Relaxed structures from a DFT study of Mg substituting for Ni at the Σ5 (310)[001] symmetric tilt grain boundary in CsCl-type NiAl

They can include metastable forms and reference structures, such as a clean host or a free molecule. Learned potentials proposed many of the starting structures, and made any amorphous part.

A slab (Al84MgNi83), relaxed in r2SCAN with the first 24 atoms held:
168
Lattice="8.5913 0 0 0 9.056 0 0 0 38.56" pbc="T T F"
Al 1.433 8.987 15.665
Al 4.297 8.987 15.665
Al 7.16 8.987 15.665
Al 1.433 2.622 16.239
Al 4.297 2.622 16.239
Al 7.16 2.622 16.239
Ni 0.001 7.125 16.329
Ni 2.865 7.125 16.329
Ni 5.728 7.125 16.329
Ni 0.001 0.925 17.533
Ni 2.865 0.925 17.533
Ni 5.728 0.925 17.533
Al 1.433 5.325 17.505
Al 4.297 5.325 17.505
Al 7.16 5.325 17.505
Ni 0.001 7.131 18.692
Ni 2.865 7.131 18.692
Ni 5.728 7.131 18.692
Al 1.433 2.632 18.786
Al 4.297 2.632 18.786
Al 7.16 2.632 18.786
Al 1.433 8.985 19.389
Al 4.297 8.985 19.389
Al 7.16 8.985 19.389
Al 1.434 8.825 6.5
Al 4.298 8.825 6.5
Al 7.162 8.825 6.5
Ni 0.002 4.575 6.643
Ni 2.865 4.575 6.643
Ni 5.729 4.574 6.643
Al 1.434 2.725 7.248
Al 4.297 2.725 7.248
Al 7.161 2.725 7.248
Ni 0.002 7.136 7.399
Ni 2.866 7.136 7.399
Ni 5.73 7.136 7.399
Ni 0.002 0.877 8.125
Ni 2.866 0.877 8.125
Ni 5.73 0.877 8.125
Al 1.434 5.374 8.339
Al 4.298 5.374 8.339
Al 7.161 5.374 8.339
Ni 0.002 3.506 9.208
Ni 2.866 3.506 9.209
Ni 5.73 3.506 9.208
Al 1.434 8.079 9.167
Al 4.298 8.079 9.167
Al 7.162 8.079 9.167
Al 1.434 1.692 10.019
Al 4.298 1.692 10.019
Al 7.162 1.692 10.019
Ni 2.866 6.283 10.15
Ni 0.002 6.283 10.15
Ni 5.729 6.283 10.15
Al 1.434 4.436 10.986
Al 4.298 4.437 10.986
Al 7.161 4.436 10.986
Ni 0.002 8.957 10.995
Ni 2.866 8.957 10.995
Ni 5.73 8.957 10.995
Ni 0.002 2.599 11.845
Ni 2.866 2.599 11.845
Ni 5.73 2.599 11.844
Al 1.434 7.179 11.937
Al 4.297 7.179 11.937
Al 7.161 7.179 11.937
Al 1.433 0.805 12.777
Al 4.297 0.805 12.777
Al 7.161 0.805 12.777
Ni 0.002 5.354 12.795
Ni 2.865 5.354 12.795
Ni 5.729 5.354 12.795
Al 1.434 3.539 13.663
Al 4.297 3.539 13.663
Al 7.161 3.539 13.663
Ni 0.002 8.096 13.777
Ni 2.866 8.096 13.777
Ni 5.729 8.096 13.777
Ni 0.002 1.692 14.533
Ni 2.865 1.693 14.532
Ni 5.729 1.693 14.533
Al 1.433 6.258 14.605
Al 4.297 6.258 14.604
Al 7.161 6.258 14.605
Ni 0.001 4.486 15.504
Ni 2.865 4.486 15.504
Ni 5.729 4.486 15.504
Ni 0.001 4.506 19.498
Ni 2.865 4.507 19.5
Ni 5.73 4.506 19.498
Al 1.433 6.27 20.427
Al 4.298 6.27 20.427
Al 7.161 6.271 20.427
Ni 0.001 1.698 20.488
Ni 2.865 1.698 20.487
Ni 5.729 1.698 20.488
Al 1.433 3.562 21.345
Al 4.298 3.562 21.345
Al 7.161 3.563 21.346
Ni 0.002 8.091 21.276
Ni 2.865 8.09 21.271
Ni 5.729 8.091 21.276
Ni 0.002 5.372 22.235
Ni 2.866 5.37 22.233
Ni 5.729 5.372 22.235
Al 1.435 0.813 22.255
Al 4.296 0.813 22.255
Al 7.161 0.814 22.255
Ni 0.003 2.645 23.15
Ni 2.866 2.644 23.147
Al 1.436 7.181 23.131
Al 4.296 7.181 23.131
Al 7.162 7.18 23.132
Ni 5.73 2.645 23.15
Al 1.435 4.464 24.047
Al 4.298 4.464 24.047
Al 7.162 4.465 24.048
Ni 0.004 8.974 24.06
Ni 2.866 8.975 24.064
Ni 5.729 8.974 24.059
Al 1.437 1.743 24.945
Al 4.296 1.743 24.945
Al 7.162 1.743 24.946
Ni 0.006 6.266 24.962
Ni 2.867 6.262 24.961
Ni 5.727 6.266 24.962
Ni 0.005 3.558 25.85
Ni 2.867 3.56 25.85
Ni 5.729 3.558 25.85
Al 1.438 8.071 25.864
Al 4.296 8.07 25.864
Al 7.163 8.072 25.861
Ni 0.006 0.857 26.743
Ni 5.728 0.857 26.743
Ni 2.867 0.865 26.76
Al 1.439 5.348 26.802
Al 4.295 5.348 26.802
Al 7.163 5.35 26.789
Al 1.435 2.681 27.662
Al 4.301 2.681 27.662
Al 7.163 2.676 27.662
Ni 0.005 7.141 27.659
Ni 2.868 7.142 27.672
Ni 5.731 7.141 27.659
Al 1.434 8.977 28.522
Al 4.302 8.977 28.522
Al 7.163 8.984 28.515
Ni 2.868 4.461 28.701
Ni 5.743 4.469 28.667
Ni 8.585 4.469 28.666
Ni 0.004 1.722 29.385
Ni 2.867 1.726 29.391
Ni 5.732 1.723 29.385
Al 1.435 6.293 29.58
Al 4.3 6.293 29.58
Al 7.163 6.284 29.568
Ni 5.748 8.128 30.227
Ni 8.579 8.128 30.227
Ni 2.868 8.153 30.249
Al 1.413 3.492 30.427
Al 4.323 3.492 30.428
Al 7.163 3.499 30.46
Al 1.411 0.724 31.27
Al 4.325 0.724 31.27
Al 7.164 0.735 31.301
Ni 0.037 2.473 32.053
Ni 5.699 2.473 32.054
Mg 2.868 2.68 32.748

A slab (Al84MgNi83, net moment 1.6 μB), relaxed in r2SCAN with the first 24 atoms held:
168
Lattice="8.5913 0 0 0 9.056 0 0 0 38.56" pbc="T T F"
Al 1.433 8.987 15.665
Al 4.297 8.987 15.665
Al 7.16 8.987 15.665
Al 1.433 2.622 16.239
Al 4.297 2.622 16.239
Al 7.16 2.622 16.239
Ni 0.001 7.125 16.329
Ni 2.865 7.125 16.329
Ni 5.728 7.125 16.329
Ni 0.001 0.925 17.533
Ni 2.865 0.925 17.533
Ni 5.728 0.925 17.533
Al 1.433 5.325 17.505
Al 4.297 5.325 17.505
Al 7.16 5.325 17.505
Ni 0.001 7.131 18.692
Ni 2.865 7.131 18.692
Ni 5.728 7.131 18.692
Al 1.433 2.632 18.786
Al 4.297 2.632 18.786
Al 7.16 2.632 18.786
Al 1.433 8.985 19.389
Al 4.297 8.985 19.389
Al 7.16 8.985 19.389
Mg 1.006 6.369 5.64
Al 4.329 8.84 6.508
Al 1.413 8.925 6.542
Ni 2.762 4.551 6.645
Al 7.325 8.621 6.575
Ni 8.587 4.357 6.674
Ni 5.791 4.534 6.652
Al 1.475 2.648 7.296
Al 7.104 2.639 7.293
Al 4.301 2.705 7.255
Ni 5.692 7.141 7.434
Ni 2.886 7.164 7.369
Ni 5.762 0.803 8.129
Ni 2.895 0.829 8.166
Ni 8.567 0.889 8.207
Al 1.403 5.382 8.343
Al 4.28 5.361 8.29
Al 7.22 5.438 8.28
Al 1.407 8.054 9.141
Ni 2.877 3.506 9.203
Ni 5.728 3.532 9.209
Ni 8.583 3.507 9.212
Al 4.295 8.065 9.193
Al 7.174 8.054 9.195
Al 1.444 1.696 10.037
Al 4.315 1.692 10.015
Al 7.142 1.698 10.043
Ni 2.854 6.279 10.139
Ni 5.733 6.267 10.122
Ni 0.005 6.247 10.181
Al 1.442 4.427 10.994
Al 4.296 4.444 10.98
Al 7.153 4.435 10.988
Ni 0.008 8.953 10.978
Ni 2.861 8.954 10.988
Ni 5.729 8.954 11.005
Ni -0.001 2.608 11.836
Ni 2.878 2.602 11.839
Ni 5.721 2.603 11.853
Al 1.437 7.181 11.939
Al 4.299 7.174 11.929
Al 7.155 7.177 11.94
Al 1.433 0.807 12.773
Al 4.295 0.802 12.777
Al 7.164 0.804 12.776
Ni 0.003 5.358 12.793
Ni 2.867 5.358 12.797
Ni 5.726 5.351 12.794
Al 1.436 3.538 13.662
Al 4.295 3.541 13.667
Al 7.16 3.539 13.664
Ni 0.003 8.099 13.777
Ni 2.865 8.095 13.777
Ni 5.729 8.096 13.778
Ni 0.002 1.693 14.532
Ni 2.866 1.689 14.534
Ni 5.728 1.69 14.535
Al 1.434 6.259 14.606
Al 4.298 6.259 14.604
Al 7.159 6.259 14.604
Ni 0.001 4.486 15.494
Ni 2.866 4.487 15.507
Ni 5.728 4.486 15.507
Ni 0.002 4.507 19.499
Ni 2.865 4.506 19.499
Ni 5.729 4.507 19.498
Al 1.433 6.271 20.427
Al 4.297 6.27 20.427
Al 7.161 6.27 20.427
Ni 0.001 1.698 20.486
Ni 2.865 1.699 20.487
Ni 5.729 1.699 20.488
Al 1.433 3.562 21.346
Al 4.298 3.563 21.345
Al 7.161 3.563 21.345
Ni 0.002 8.091 21.275
Ni 2.865 8.091 21.275
Ni 5.729 8.091 21.274
Ni 0.002 5.371 22.234
Ni 2.866 5.371 22.235
Ni 5.73 5.371 22.235
Al 1.433 0.814 22.254
Al 4.297 0.814 22.254
Al 7.161 0.814 22.254
Ni 0.003 2.644 23.149
Ni 2.866 2.645 23.149
Ni 5.73 2.645 23.149
Al 1.434 7.18 23.131
Al 4.298 7.18 23.13
Al 7.162 7.18 23.131
Al 1.434 4.463 24.048
Al 4.298 4.463 24.048
Al 7.162 4.463 24.048
Ni 0.003 8.975 24.059
Ni 2.866 8.975 24.059
Ni 5.73 8.975 24.058
Al 1.435 1.743 24.945
Al 4.299 1.743 24.945
Al 7.162 1.743 24.945
Ni 0.003 6.265 24.961
Ni 2.867 6.265 24.961
Ni 5.73 6.265 24.961
Ni 0.003 3.556 25.851
Ni 2.867 3.556 25.851
Ni 5.731 3.556 25.85
Al 1.435 8.072 25.861
Al 4.299 8.072 25.861
Al 7.163 8.072 25.861
Ni 0.003 0.859 26.745
Ni 2.867 0.859 26.746
Ni 5.731 0.859 26.746
Al 1.435 5.347 26.795
Al 4.299 5.347 26.795
Al 7.163 5.347 26.795
Al 1.436 2.677 27.666
Al 4.3 2.677 27.666
Al 7.163 2.677 27.666
Ni 0.004 7.143 27.661
Ni 2.868 7.143 27.66
Ni 5.731 7.143 27.66
Al 1.436 8.982 28.519
Al 4.3 8.982 28.519
Al 7.163 8.982 28.519
Ni 0.004 4.466 28.675
Ni 2.868 4.466 28.675
Ni 5.732 4.466 28.675
Ni 0.004 1.723 29.397
Ni 2.868 1.723 29.398
Ni 5.731 1.723 29.398
Al 1.436 6.288 29.569
Al 4.3 6.288 29.568
Al 7.163 6.288 29.569
Ni 0.004 8.128 30.229
Ni 2.868 8.128 30.229
Ni 5.731 8.128 30.229
Al 1.436 3.506 30.441
Al 4.3 3.506 30.441
Al 7.164 3.506 30.441
Al 1.436 0.706 31.291
Al 4.3 0.706 31.291
Al 7.164 0.706 31.291
Ni 0.004 2.457 32.028
Ni 2.868 2.457 32.028
Ni 5.732 2.457 32.028
